Relaxed structures from a DFT study of interstitial O near the interface of amorphous SiO2 on amorphous InGaZnO4

They can include metastable forms and reference structures, such as a clean host or a free molecule. Learned potentials proposed many of the starting structures, and made any amorphous part.

A periodic cell (Ga20In20O151Si35Zn20), relaxed in HSE06:
246
Lattice="11 0 0 0 11 0 0 0 26.3236" pbc="T T T"
O 6.834 4.602 0.019
O 4.55 10.356 0.009
Si 9.779 10.103 0.137
O 10.059 0.627 0.357
O 6.643 1.945 0.409
Zn 8.879 2.083 0.547
O 4.598 3.816 0.542
Zn 0.384 5.828 0.643
O 1.648 7.372 0.567
Ga 5.983 0.277 0.688
O 2.181 2.451 0.711
O 8.202 9.797 0.753
O 1.984 10.399 0.801
In 5.361 5.843 0.949
O 9.479 6.169 0.986
O 6.551 7.543 1.072
O 10.405 9.008 1.131
In 8.567 7.786 1.725
Zn 2.975 3.86 1.967
Ga 1.093 8.688 1.955
O 9.054 3.18 2.131
In 1.871 0.981 2.202
O 1.022 4.691 2.18
O 6.025 10.794 2.43
O 4.303 5.413 2.693
Zn 4.653 9.38 2.745
Ga 10.671 3.571 2.867
O 2.819 8.484 2.856
O 0.135 7.465 3.139
O 5.98 2.825 3.186
O 0.794 10.252 3.19
O 0.435 1.986 3.333
O 3.517 10.957 3.332
O 3.108 2.543 3.45
Zn 7.849 2.499 3.445
O 8.226 8.596 3.574
Ga 5.535 4.494 3.8
Zn 3.688 6.993 3.807
Zn 7.433 10.331 3.793
O 7.004 5.582 3.899
Zn 0.834 5.844 3.92
In 5.031 1.202 4.034
O 8.568 0.857 4.224
Ga 2.281 9.884 4.212
O 5.184 8.211 4.285
O 10.349 4.494 4.495
In 10.649 0.591 4.67
In 9.998 8.137 4.724
Zn 6.89 7.403 4.765
O 2.439 6.116 4.967
Ga 2.553 2.201 5.182
O 6.191 10.88 5.237
O 1.758 0.546 5.433
In 8.406 4.954 5.367
O 4.763 4.555 5.468
O 7.307 3.165 5.589
O 8.581 6.976 5.748
O 2.659 8.991 5.729
O 10.521 9.813 5.716
O 4.248 1.863 5.914
Zn 5.111 9.307 6.002
O 0.194 6.998 6.12
In 7.937 1.246 6.346
O 10.112 1.845 6.314
O 1.863 3.549 6.279
Zn 10.859 3.645 6.334
Ga 3.163 4.959 6.321
Ga 1.899 7.509 6.527
Ga 5.667 3.522 6.748
O 6.242 7.956 7.004
O 9.447 4.804 7.275
In 2.024 10.47 7.283
O 3.002 6.369 7.472
Ga 10.045 6.62 7.532
O 8.178 10.528 7.481
O 6.139 1.835 7.599
Zn 10.046 9.814 7.588
O 4.266 10.156 7.572
Ga 4.507 0.979 7.665
O 6.594 4.911 7.685
O 3.996 3.875 7.906
Ga 7.54 8.857 7.911
O 2.747 1.253 8.209
O 1.589 8.608 8.189
Zn 10.362 1.64 8.343
O 9.224 8.112 8.252
O 8.492 2.236 8.448
Zn 5.71 6.635 8.406
O 0.319 10.967 8.449
Ga 2.387 3.014 8.464
Ga 7.972 4.035 8.602
O 0.554 3.244 8.753
O 0.377 6.148 8.809
Ga 6.824 1.487 9.396
In 2.301 6.969 9.416
O 4.356 7.647 9.519
O 6.86 9.126 9.62
O 5.041 0.719 9.679
Ga 10.788 4.665 9.68
In 4.766 9.625 9.723
Zn 4.829 4.084 9.831
O 6.626 3.306 9.927
O 8.954 4.894 9.928
Zn 0.919 9.643 9.995
O 3.116 3.022 10.258
O 6.303 6.14 10.435
O 3.506 5.559 10.578
O 2.863 10.124 10.747
O 7.672 0.732 10.841
In 8.352 9.701 10.915
O 10.307 10.355 10.857
In 3.156 1.122 10.998
O 1.391 7.998 11.101
Ga 7.941 5.842 11.218
O 0.54 4.968 11.34
Ga 4.79 6.739 11.323
O 9.776 2.514 11.445
Zn 2.378 4.287 11.533
O 8.989 7.271 11.68
In 7.746 2.665 11.808
Ga 10.591 0.902 11.854
O 1.29 1.585 11.991
O 4.755 8.489 12.072
O 5.733 2.51 12.356
In 0.136 6.906 12.354
Zn 10.57 3.839 12.633
O 7.609 4.637 12.575
In 2.701 8.916 12.732
O 7.575 9.485 12.822
O 3.622 1.143 13.064
O 4.579 5.716 13.082
O 9.936 0.044 13.416
O 2.201 6.861 13.388
Si 5.131 1.548 13.542
O 2.472 4.175 13.464
Zn 8.513 7.899 13.538
Ga 5.758 9.201 13.536
O 5.936 0.138 13.663
Zn 7.915 0.208 13.744
O 10.242 5.499 13.658
O 10.406 8.382 13.698
O 1.373 10.125 13.761
In 5.975 4.232 13.894
Si 3.131 5.628 13.9
In 1.922 2.066 13.99
O 8.239 2.1 14.006
Si 10.839 9.872 14.147
O 10.872 2.684 14.158
O 6.67 7.781 14.424
O 4.087 9.223 14.521
O 5.134 2.55 14.78
Si 9.477 2.543 14.978
Si 9.762 5.45 15.198
O 8.662 6.641 15.425
O 9.101 4.02 15.542
O 6.362 5.318 15.524
O 3.424 5.653 15.489
Si 7.016 6.74 15.633
O 10.35 10.014 15.703
O 2.138 2.015 15.956
O 0.042 5.69 16.135
Si 4.062 9.701 16.082
O 9.721 1.536 16.213
O 5.378 10.616 16.274
O 2.749 10.518 16.514
O 7.89 10.771 16.493
Si 9.498 10.999 16.652
Si 3.593 5.133 17.017
Si 2.479 1.008 17.13
O 4.39 3.754 17.076
O 6.666 7.401 17.061
O 4.241 8.473 17.101
Si 6.5 0.2 17.25
O 6.311 1.799 17.401
O 2.095 4.978 17.633
Si 0.574 5.516 17.633
Si 4.959 2.536 17.939
Si 5.272 7.509 17.879
O 3.789 1.425 18.007
O 4.457 6.127 17.966
O 1.264 0.954 18.191
O 9.938 10.747 18.174
O 0.53 6.996 18.294
O 10.591 4.535 18.472
O 6.422 10.551 18.729
Si 10.928 0.71 19.024
O 10.066 2.057 19.267
O 5.734 8.091 19.329
O 5.348 3.091 19.417
O 2.559 8.109 19.613
Si 10.329 3.566 19.735
Si 1.118 7.379 19.732
Si 5.84 9.618 19.901
O 4.313 9.947 20.35
O 0.308 0.033 20.428
O 3.108 4.019 20.408
O 0.13 8.394 20.51
O 1.311 6.022 20.576
O 0.64 3.501 20.664
Si 4.685 3.849 20.657
O 9.097 4.101 20.661
O 5.255 5.354 20.864
Si 3.297 8.815 20.876
Si 1.756 4.562 21.07
O 6.715 9.825 21.234
Si 0.584 9.73 21.318
O 4.009 7.635 21.741
O 2.144 9.562 21.73
O 4.927 3.01 22.015
Si 4.987 6.395 22.067
Si 8.789 3.981 22.242
O 6.441 6.974 22.427
O 7.506 3.05 22.502
O 1.904 4.667 22.664
O 10.757 9.878 22.674
Si 6.683 10.375 22.774
O 6.045 0.857 22.892
O 8.508 5.432 22.95
O 8.88 8.052 22.876
Si 6.082 2.454 22.99
O 10.11 3.452 23.001
Si 7.829 6.884 23.205
O 8.25 10.578 23.172
O 4.343 5.543 23.317
Si 9.405 9.495 23.418
O 5.918 9.368 23.749
Si 2.895 5.018 23.869
O 5.765 2.944 24.506
Si 10.485 3.487 24.578
O 2.299 6.304 24.667
O 0.652 2.419 24.85
O 2.93 3.656 24.764
O 7.539 6.921 24.809
O 2.785 0.87 25.045
O 9.772 9.462 24.988
O 2.704 9.036 25.055
O 10.79 4.972 25.196
O 9.053 3.192 25.32
Si 2.167 2.354 25.413
In 6.019 8.401 25.508
In 8.653 5.296 25.68
Si 2.708 7.513 25.66
Si 2.977 10.451 25.848
Si 5.909 3.273 26.083
O 4.281 7.23 26.062
O 7.21 10.144 26.122

A periodic cell (Ga20In20O151Si35Zn20, charge -1, net moment 1 μB), relaxed in HSE06:
246
Lattice="11 0 0 0 11 0 0 0 26.3236" pbc="T T T"
Si 9.319 9.977 0.006
O 10.022 0.383 0.075
O 7.633 9.967 0.114
O 4.338 4.213 0.312
O 6.778 4.365 0.301
O 5.457 1.863 0.438
Zn 9.313 2.038 0.42
O 1.528 7.477 0.549
O 2.09 2.453 0.638
Zn 0.393 5.804 0.564
Ga 6.235 0.201 0.727
O 2.174 10.367 0.826
In 5.401 5.899 1.017
O 9.497 6.024 1.038
O 6.701 7.482 1.121
O 7.599 1.44 1.165
O 9.977 9.041 1.183
Zn 3.008 3.926 1.845
In 8.642 7.607 1.93
Ga 0.93 8.753 1.909
O 9.411 3.174 1.996
In 1.977 0.992 2.144
O 1.152 4.799 2.185
O 5.961 10.672 2.478
Zn 4.526 9.372 2.724
O 4.382 5.438 2.767
Zn 7.934 2.356 2.931
Ga 10.868 3.638 2.906
O 2.676 8.468 2.901
O 10.947 7.524 3.104
O 0.727 10.316 3.089
O 3.236 2.557 3.275
O 6.125 2.891 3.265
O 3.468 10.954 3.379
O 0.679 2.088 3.498
O 8.156 8.577 3.7
Zn 3.682 7.003 3.807
Zn 7.392 10.342 3.81
In 5.047 1.245 3.897
Ga 5.608 4.527 3.867
O 7.065 5.648 3.936
Zn 0.835 5.977 3.89
O 8.564 0.898 4.144
Ga 2.18 9.895 4.2
O 5.141 8.237 4.299
O 10.4 4.563 4.49
In 10.614 0.65 4.646
In 9.939 8.182 4.808
Zn 6.845 7.405 4.893
Ga 2.447 2.223 4.956
O 2.411 6.178 4.978
In 8.459 4.919 5.338
O 6.178 10.991 5.261
O 1.714 0.55 5.398
O 4.78 4.648 5.515
O 4.161 1.902 5.734
O 2.597 9.032 5.739
O 10.564 9.866 5.713
O 7.252 3.281 5.796
O 8.609 6.936 5.861
Zn 5.083 9.35 5.949
O 1.847 3.564 6.119
O 0.181 7.054 6.137
In 7.854 1.311 6.279
O 10.054 1.901 6.28
Zn 10.89 3.67 6.349
Ga 3.119 4.956 6.296
Ga 1.893 7.531 6.534
Ga 5.658 3.634 6.827
O 6.239 7.98 6.954
Ga 4.433 1.011 7.349
O 9.442 4.797 7.308
In 1.953 10.503 7.256
O 8.166 10.558 7.37
O 2.944 6.355 7.481
Ga 9.981 6.65 7.511
O 4.282 10.193 7.528
O 6.007 1.865 7.645
Zn 10.022 9.877 7.581
O 6.528 4.981 7.844
O 3.932 3.885 7.895
Ga 7.528 8.908 7.856
O 2.774 1.246 8.149
O 1.606 8.654 8.228
Zn 10.284 1.675 8.306
O 9.21 8.178 8.256
O 0.283 0.028 8.448
O 8.415 2.232 8.435
Ga 2.39 2.975 8.507
Zn 5.731 6.708 8.457
Ga 7.96 4.035 8.605
O 0.558 3.27 8.694
O 0.326 6.201 8.816
Ga 6.7 1.491 9.424
In 2.29 6.968 9.418
O 4.348 7.669 9.525
Ga 10.785 4.685 9.649
O 6.836 9.158 9.556
In 4.719 9.66 9.665
Zn 4.812 4.106 9.81
O 5.019 0.685 9.886
O 6.589 3.308 9.965
O 8.951 4.845 9.96
Zn 0.932 9.635 9.995
O 3.11 3.002 10.277
O 6.332 6.205 10.493
O 3.524 5.559 10.583
O 7.686 0.744 10.805
In 8.335 9.724 10.848
O 2.824 10.113 10.775
O 10.313 10.324 10.859
In 3.221 1.103 11.062
O 1.399 7.965 11.118
Ga 7.957 5.822 11.242
O 0.555 4.939 11.318
Ga 4.795 6.74 11.353
O 9.801 2.471 11.451
Zn 2.393 4.281 11.545
O 9.028 7.232 11.686
In 7.764 2.654 11.789
Ga 10.625 0.866 11.856
O 1.321 1.553 12.027
O 4.743 8.466 12.113
O 5.764 2.482 12.411
In 0.142 6.872 12.354
Zn 10.599 3.799 12.619
O 7.627 4.61 12.591
In 2.701 8.894 12.735
O 7.568 9.47 12.757
O 3.649 1.124 13.139
O 4.592 5.689 13.099
O 9.96 0.01 13.421
O 2.212 6.832 13.406
O 2.487 4.151 13.482
Zn 8.528 7.912 13.501
Ga 5.77 9.185 13.546
Si 5.165 1.526 13.6
O 5.968 0.112 13.712
Zn 7.943 0.184 13.688
O 10.257 5.455 13.651
O 10.418 8.35 13.714
O 1.389 10.088 13.798
In 6.001 4.21 13.911
Si 3.146 5.605 13.918
In 1.935 2.043 14.029
O 8.264 2.067 14.002
O 10.89 2.662 14.168
Si 10.852 9.838 14.165
O 6.741 7.806 14.452
O 4.114 9.197 14.551
O 5.175 2.533 14.833
Si 9.492 2.51 14.981
Si 9.788 5.409 15.194
O 9.109 3.987 15.543
O 6.375 5.335 15.519
O 3.446 5.634 15.507
O 8.707 6.605 15.455
Si 7.068 6.737 15.649
O 10.349 9.982 15.716
O 2.095 1.959 16.006
O 0.093 5.617 16.107
Si 4.091 9.675 16.108
O 9.735 1.504 16.219
O 5.387 10.615 16.311
O 2.766 10.472 16.542
O 7.9 10.749 16.54
Si 9.507 10.971 16.67
Si 3.631 5.122 17.035
O 4.411 3.734 17.092
O 6.717 7.386 17.086
O 4.291 8.452 17.128
Si 2.484 0.954 17.169
Si 6.514 0.187 17.288
O 6.329 1.786 17.443
Si 0.604 5.477 17.616
O 2.135 4.968 17.657
Si 5.324 7.492 17.906
O 3.801 1.398 18.016
Si 4.965 2.514 17.962
O 4.507 6.108 17.981
O 9.96 10.706 18.187
O 1.31 0.855 18.274
O 0.524 6.968 18.25
O 10.624 4.491 18.447
O 6.432 10.54 18.767
Si 10.939 0.652 19.064
O 10.108 2.022 19.252
O 5.315 3.061 19.447
O 5.776 8.076 19.359
O 2.547 8.099 19.565
Si 10.348 3.535 19.717
Si 1.114 7.356 19.687
Si 5.843 9.607 19.937
O 4.3 9.913 20.338
O 3.099 3.972 20.541
O 1.327 6.002 20.524
O 0.117 8.359 20.465
O 0.232 10.991 20.499
O 9.082 4.048 20.597
O 0.637 3.502 20.676
Si 4.684 3.797 20.716
Si 3.279 8.779 20.846
O 5.255 5.305 20.887
Si 1.732 4.57 21.122
Si 0.558 9.66 21.336
O 6.676 9.858 21.285
O 3.968 7.586 21.704
O 2.13 9.523 21.703
O 4.971 2.927 22.041
Si 4.944 6.355 22.076
Si 8.78 3.925 22.183
O 7.556 2.92 22.448
O 6.367 6.948 22.476
O 1.806 4.787 22.714
O 10.772 9.686 22.72
O 8.414 5.35 22.85
O 8.79 7.938 22.808
Si 6.738 10.357 22.843
O 10.139 3.471 22.925
Si 6.132 2.433 23.044
O 6.091 0.827 23.078
O 8.33 10.524 23.146
Si 7.763 6.775 23.225
O 4.284 5.501 23.305
Si 9.377 9.327 23.404
O 6.072 9.296 23.825
Si 2.865 4.982 23.911
O 5.868 3.103 24.498
Si 10.508 3.497 24.499
O 2.916 3.514 24.618
O 0.627 2.358 24.77
O 7.506 6.734 24.835
O 2.378 6.212 24.859
O 2.764 9.004 25.045
O 9.624 9.134 24.975
O 2.857 0.803 25.053
O 9.065 3.167 25.221
O 10.811 4.941 25.177
Si 2.147 2.262 25.346
In 6.17 8.479 25.656
In 8.546 5.135 25.816
Si 2.739 7.527 25.751
Si 3.152 10.389 25.851
Si 5.607 3.312 26.093
O 4.289 7.336 26.255
O 4.753 10.2 26.285

A periodic cell (Ga20In20O151Si35Zn20, charge -1, net moment 1 μB), relaxed in HSE06:
246
Lattice="11 0 0 0 11 0 0 0 26.3236" pbc="T T T"
O 4.726 10.165 0.086
O 6.82 4.374 0.25
O 5.725 1.806 0.318
O 4.4 4.107 0.346
Zn 9.181 2.083 0.54
O 1.528 7.469 0.532
Zn 0.393 5.805 0.572
O 2.152 2.442 0.676
Ga 6.401 0.205 0.768
O 2.102 10.36 0.833
In 5.415 5.854 0.985
O 9.502 6.099 0.984
O 6.637 7.503 1.13
O 9.929 9.123 1.182
O 8.048 0.88 1.549
Zn 3.032 3.902 1.889
In 8.6 7.646 1.88
Ga 0.987 8.761 1.892
O 9.285 3.324 2.016
In 1.986 0.992 2.191
O 1.147 4.78 2.169
O 6.01 10.69 2.5
Zn 4.594 9.359 2.65
O 4.409 5.393 2.75
Ga 10.831 3.639 2.874
O 2.757 8.448 2.855
Zn 7.982 2.301 3.023
O 0.012 7.524 3.07
O 0.771 10.261 3.131
O 6.14 2.825 3.235
O 0.526 2.01 3.319
O 3.199 2.555 3.375
O 3.517 10.944 3.357
O 8.194 8.577 3.68
Ga 5.656 4.483 3.837
Zn 3.745 6.985 3.788
Zn 7.48 10.365 3.791
O 7.089 5.631 3.923
Zn 0.878 5.966 3.865
In 5.097 1.19 3.967
Ga 2.261 9.845 4.162
O 8.608 0.905 4.281
O 5.18 8.232 4.282
O 10.453 4.547 4.495
In 10.675 0.652 4.673
In 9.995 8.192 4.763
Zn 6.886 7.41 4.864
O 2.458 6.166 4.957
Ga 2.592 2.214 5.103
In 8.499 4.925 5.321
O 6.244 10.934 5.272
O 1.759 0.581 5.394
O 4.815 4.598 5.484
O 2.638 9.033 5.725
O 10.567 9.865 5.728
O 4.268 1.856 5.842
O 7.308 3.273 5.76
O 8.657 6.944 5.825
Zn 5.131 9.357 5.945
O 0.225 7.054 6.108
O 1.917 3.563 6.215
In 7.925 1.31 6.319
O 10.144 1.907 6.318
Zn 10.933 3.684 6.349
Ga 3.186 4.981 6.285
Ga 1.929 7.536 6.526
Ga 5.71 3.606 6.803
O 6.28 7.985 6.956
In 2.015 10.509 7.242
O 9.482 4.809 7.299
O 3.004 6.373 7.466
Ga 10.015 6.663 7.478
O 4.295 10.174 7.539
O 8.192 10.59 7.482
Ga 4.518 0.999 7.557
O 6.121 1.869 7.63
Zn 10.053 9.881 7.596
O 6.578 4.977 7.81
O 4.012 3.897 7.903
Ga 7.558 8.911 7.873
O 2.784 1.267 8.175
O 9.24 8.173 8.249
O 1.643 8.652 8.204
Zn 10.37 1.684 8.325
Zn 5.753 6.695 8.43
O 0.343 0.016 8.451
O 8.499 2.252 8.462
Ga 2.428 3.021 8.463
Ga 8.006 4.053 8.596
O 0.599 3.29 8.718
O 0.367 6.215 8.79
Ga 6.818 1.491 9.398
In 2.318 6.978 9.405
O 4.379 7.66 9.516
Ga 10.811 4.713 9.636
O 6.86 9.123 9.582
O 5.05 0.714 9.719
In 4.761 9.645 9.67
Zn 4.864 4.112 9.81
O 6.646 3.308 9.953
O 8.981 4.883 9.95
Zn 0.957 9.646 9.971
O 3.148 3.025 10.257
O 6.332 6.168 10.482
O 3.527 5.571 10.575
O 7.692 0.722 10.834
O 2.877 10.124 10.753
O 10.33 10.327 10.842
In 8.366 9.688 10.865
In 3.216 1.121 10.997
O 1.418 7.993 11.105
Ga 7.967 5.833 11.234
O 0.568 4.965 11.312
Ga 4.805 6.742 11.337
O 9.806 2.487 11.438
Zn 2.404 4.287 11.524
O 9.024 7.259 11.678
Ga 10.624 0.876 11.83
In 7.774 2.666 11.786
O 1.323 1.561 11.985
O 4.761 8.472 12.097
In 0.158 6.891 12.341
O 5.767 2.491 12.376
Zn 10.608 3.818 12.603
O 7.638 4.624 12.589
In 2.716 8.91 12.723
O 7.583 9.466 12.775
O 3.651 1.131 13.077
O 4.595 5.695 13.089
O 9.965 0.023 13.399
O 2.217 6.845 13.39
O 2.486 4.159 13.462
Zn 8.538 7.905 13.52
Ga 5.777 9.188 13.539
Si 5.16 1.532 13.558
O 10.264 5.474 13.638
O 5.963 0.118 13.679
Zn 7.942 0.195 13.659
O 10.431 8.364 13.699
O 1.396 10.111 13.777
In 5.999 4.216 13.894
Si 3.145 5.612 13.901
In 1.939 2.04 13.986
O 8.262 2.074 13.985
O 10.893 2.668 14.146
Si 10.858 9.856 14.145
O 6.726 7.799 14.446
O 4.112 9.206 14.533
O 5.162 2.535 14.795
Si 9.495 2.516 14.96
Si 9.787 5.416 15.178
O 8.702 6.612 15.434
O 9.108 3.993 15.52
O 6.378 5.325 15.513
O 3.438 5.645 15.492
Si 7.059 6.733 15.641
O 10.351 9.996 15.694
O 2.114 1.96 15.961
O 0.082 5.619 16.105
Si 4.088 9.678 16.093
O 9.732 1.513 16.2
O 5.389 10.611 16.291
O 2.764 10.476 16.532
O 7.9 10.749 16.531
Si 9.506 10.979 16.652
Si 3.623 5.123 17.015
Si 2.485 0.967 17.139
O 4.41 3.738 17.056
O 6.711 7.378 17.079
O 4.285 8.449 17.107
Si 6.511 0.187 17.273
O 6.327 1.788 17.413
O 2.128 4.956 17.639
Si 0.599 5.47 17.611
Si 4.965 2.522 17.93
Si 5.313 7.49 17.893
O 3.799 1.408 17.992
O 4.494 6.108 17.967
O 1.297 0.898 18.231
O 0.529 6.96 18.245
O 9.964 10.716 18.167
O 10.621 4.488 18.451
O 6.415 10.547 18.755
Si 10.941 0.667 19.04
O 10.091 2.023 19.257
O 5.762 8.081 19.343
O 5.323 3.08 19.408
O 2.548 8.081 19.572
Si 10.349 3.534 19.725
Si 1.11 7.346 19.686
Si 5.827 9.611 19.925
O 4.283 9.914 20.329
O 0.111 8.356 20.449
O 3.101 3.979 20.497
O 1.309 5.991 20.526
O 0.268 10.992 20.459
O 9.11 4.066 20.632
O 0.646 3.478 20.671
Si 4.686 3.804 20.681
O 5.251 5.31 20.871
Si 3.274 8.772 20.85
Si 1.738 4.556 21.104
Si 0.552 9.662 21.311
O 6.66 9.856 21.274
O 3.981 7.589 21.707
O 2.117 9.504 21.706
O 4.97 2.92 21.995
Si 4.949 6.349 22.071
Si 8.795 3.904 22.213
O 7.558 2.904 22.421
O 6.386 6.92 22.462
O 1.82 4.749 22.696
O 10.73 9.721 22.672
O 8.806 7.912 22.816
Si 6.685 10.342 22.84
O 8.432 5.318 22.922
Si 6.124 2.434 23.011
O 10.135 3.411 22.968
O 6.07 0.829 23.06
Si 7.768 6.759 23.24
O 8.273 10.479 23.178
O 4.282 5.499 23.298
Si 9.366 9.32 23.393
O 5.96 9.293 23.793
Si 2.863 4.971 23.899
O 5.859 3.15 24.438
Si 10.506 3.434 24.546
O 2.914 3.52 24.638
O 0.648 2.323 24.831
O 2.345 6.211 24.82
O 7.49 6.756 24.843
O 9.688 9.153 24.958
O 2.891 0.795 25.1
O 2.775 9.003 25.063
O 10.805 4.897 25.195
O 9.061 3.126 25.274
Si 2.181 2.256 25.384
In 6.069 8.475 25.633
Si 2.728 7.508 25.726
In 8.578 5.152 25.781
Si 3.154 10.374 25.903
Si 5.681 3.275 26.056
O 9.845 0.457 26.247
O 4.276 7.266 26.209
O 7.581 9.901 26.302
Si 9.254 9.971 26.291

A periodic cell (Ga20In20O151Si35Zn20, charge -2), relaxed in HSE06:
246
Lattice="11 0 0 0 11 0 0 0 26.3236" pbc="T T T"
O 7.625 9.991 0.036
O 5.657 1.724 0.293
O 4.357 4.075 0.33
O 4.431 10.02 0.254
O 6.774 4.294 0.37
Zn 9.398 1.894 0.543
O 2.018 2.426 0.642
Zn 0.348 5.803 0.597
O 1.485 7.43 0.564
O 1.85 10.32 0.813
Ga 6.683 0.394 0.939
In 5.393 5.855 0.921
O 9.476 6.1 1.103
O 6.606 7.529 1.079
O 9.959 9.132 1.167
O 8.166 1.001 1.71
Zn 3.004 3.933 1.837
O 9.421 3.324 1.937
In 8.563 7.718 1.856
Ga 0.885 8.827 1.859
In 1.883 1.012 2.16
O 1.178 4.831 2.193
Zn 4.413 9.512 2.339
O 5.955 10.716 2.489
O 4.405 5.471 2.715
O 2.685 8.525 2.829
Ga 10.86 3.706 2.91
Zn 8.018 2.413 2.986
O 10.989 7.602 3.101
O 0.695 10.358 3.164
O 3.43 0.019 3.277
O 3.235 2.607 3.271
O 6.167 2.915 3.262
O 0.642 2.143 3.502
Zn 3.745 7.09 3.735
O 8.181 8.674 3.66
Ga 5.629 4.565 3.82
Zn 0.882 6.054 3.846
Zn 7.452 10.482 3.775
In 5.055 1.259 3.854
O 7.086 5.691 3.904
Ga 2.224 9.903 4.146
O 5.166 8.301 4.237
O 8.602 0.984 4.358
O 10.42 4.637 4.496
In 10.654 0.695 4.718
Zn 6.854 7.482 4.796
In 9.962 8.261 4.777
O 2.46 6.263 4.936
Ga 2.479 2.289 4.951
O 6.168 0.048 5.27
In 8.473 5.003 5.322
O 1.768 0.616 5.392
O 4.816 4.705 5.486
O 4.207 1.979 5.7
O 2.614 9.09 5.713
O 7.295 3.359 5.841
O 8.617 7.023 5.83
O 10.593 9.9 5.779
Zn 5.107 9.386 5.87
O 1.887 3.64 6.105
O 0.202 7.103 6.124
Ga 3.155 5.03 6.248
In 7.888 1.377 6.34
O 10.155 1.978 6.347
Zn 10.924 3.753 6.325
Ga 1.92 7.58 6.493
Ga 5.672 3.683 6.808
O 6.242 8.021 6.944
In 1.965 10.552 7.232
Ga 4.481 1.025 7.261
O 9.457 4.87 7.309
O 2.964 6.407 7.455
Ga 10.005 6.715 7.497
O 4.315 10.218 7.496
O 8.171 10.617 7.451
Zn 10.031 9.936 7.63
O 6.023 1.905 7.655
Ga 7.536 8.939 7.832
O 3.967 3.946 7.883
O 6.526 5.016 7.874
O 2.837 1.286 8.112
O 1.644 8.7 8.217
Zn 10.347 1.742 8.325
O 9.219 8.219 8.269
O 8.448 2.271 8.444
Zn 5.741 6.758 8.429
O 0.328 0.076 8.476
Ga 2.446 3.011 8.486
Ga 7.987 4.075 8.58
O 0.618 3.323 8.712
O 0.339 6.257 8.822
Ga 6.719 1.512 9.424
In 2.309 7.002 9.393
O 4.364 7.695 9.526
O 6.838 9.149 9.544
Ga 10.811 4.73 9.638
In 4.731 9.69 9.607
Zn 4.857 4.156 9.777
O 5.065 0.69 9.924
O 6.619 3.327 9.973
O 8.975 4.851 9.963
Zn 0.972 9.663 9.978
O 3.159 3.02 10.267
O 6.339 6.208 10.499
O 3.53 5.587 10.57
O 7.722 0.761 10.805
In 8.352 9.73 10.798
O 2.852 10.133 10.77
O 10.333 10.32 10.846
In 3.265 1.122 11.055
O 1.423 7.985 11.117
Ga 7.968 5.828 11.233
O 0.578 4.954 11.317
Ga 4.804 6.758 11.339
O 9.835 2.481 11.447
Zn 2.42 4.291 11.525
O 9.052 7.228 11.673
Ga 10.652 0.868 11.829
In 7.795 2.684 11.767
O 1.35 1.551 12.021
O 4.75 8.459 12.136
In 0.163 6.872 12.339
O 5.801 2.481 12.419
Zn 10.637 3.8 12.619
O 7.646 4.625 12.595
In 2.714 8.902 12.72
O 7.573 9.467 12.711
O 3.677 1.131 13.142
O 4.599 5.682 13.095
O 9.984 0.013 13.394
O 2.221 6.833 13.407
O 2.493 4.149 13.47
Zn 8.542 7.923 13.469
Ga 5.79 9.188 13.545
Zn 7.963 0.196 13.584
Si 5.195 1.527 13.606
O 10.27 5.453 13.649
O 5.993 0.11 13.724
O 10.43 8.348 13.689
O 1.403 10.082 13.807
In 6.015 4.216 13.902
Si 3.154 5.602 13.911
In 1.956 2.038 14.024
O 8.285 2.06 13.977
Si 10.858 9.836 14.144
O 10.911 2.653 14.173
O 6.791 7.83 14.462
O 4.142 9.199 14.562
O 5.204 2.536 14.838
Si 9.505 2.49 14.97
Si 9.8 5.389 15.19
O 9.115 3.966 15.533
O 6.381 5.355 15.506
O 3.449 5.627 15.503
O 8.731 6.588 15.481
Si 7.094 6.745 15.654
O 10.312 9.958 15.68
O 2.107 1.951 16.007
O 0.113 5.572 16.101
Si 4.113 9.673 16.116
O 9.728 1.472 16.205
O 5.4 10.618 16.341
O 2.786 10.47 16.541
O 7.9 10.724 16.636
Si 9.506 10.94 16.67
Si 3.643 5.116 17.029
O 4.429 3.73 17.079
O 6.727 7.387 17.092
O 4.297 8.447 17.138
Si 2.507 0.95 17.17
Si 6.508 0.182 17.347
O 6.343 1.786 17.485
Si 0.609 5.423 17.614
O 2.152 4.956 17.661
Si 5.332 7.485 17.912
O 3.817 1.406 18.021
Si 4.976 2.527 17.975
O 4.52 6.099 17.976
O 10.028 10.629 18.155
O 1.351 0.829 18.288
O 0.479 6.901 18.267
O 10.652 4.401 18.424
O 6.366 10.548 18.829
Si 10.972 0.586 19.05
O 10.115 1.938 19.207
O 5.764 8.063 19.371
O 5.303 3.103 19.452
O 2.485 8.007 19.607
Si 10.363 3.442 19.691
Si 1.04 7.288 19.716
Si 5.771 9.585 19.976
O 4.211 9.852 20.341
O 3.093 4.03 20.542
O 0.042 8.31 20.463
O 0.241 10.936 20.491
O 9.087 3.922 20.553
O 1.206 5.937 20.57
O 0.65 3.398 20.658
Si 4.675 3.822 20.736
Si 3.21 8.71 20.88
O 5.278 5.311 20.951
Si 1.688 4.513 21.136
Si 0.487 9.6 21.349
O 6.564 9.822 21.348
O 3.924 7.542 21.741
O 2.051 9.433 21.742
O 4.933 2.912 22.036
Si 8.736 3.865 22.133
Si 4.902 6.326 22.158
O 7.526 2.842 22.401
O 8.307 5.324 22.608
O 1.735 4.678 22.731
O 6.265 6.943 22.682
O 10.649 9.655 22.695
O 8.702 7.861 22.801
Si 6.622 10.332 22.906
Si 6.101 2.425 23.041
O 10.058 3.46 22.963
O 6.021 0.823 23.096
O 8.212 10.426 23.223
O 4.19 5.432 23.319
Si 7.732 6.66 23.276
Si 9.282 9.235 23.414
Si 2.79 4.889 23.928
O 5.859 9.342 23.894
O 5.874 3.152 24.47
Si 10.428 3.402 24.54
O 2.892 3.428 24.633
O 0.602 2.306 24.723
O 2.267 6.114 24.865
O 7.61 6.505 24.869
O 2.61 8.925 25.038
O 9.571 8.981 24.969
O 2.769 0.71 25.114
O 9.024 3.031 25.301
O 10.747 4.835 25.255
Si 2.088 2.192 25.355
Si 2.649 7.44 25.732
In 5.946 8.653 25.763
Si 2.938 10.28 25.916
O 10.065 0.355 26.036
In 8.587 5.006 25.972
Si 5.652 3.224 26.09
O 4.215 7.237 26.17
Si 9.333 9.984 26.231
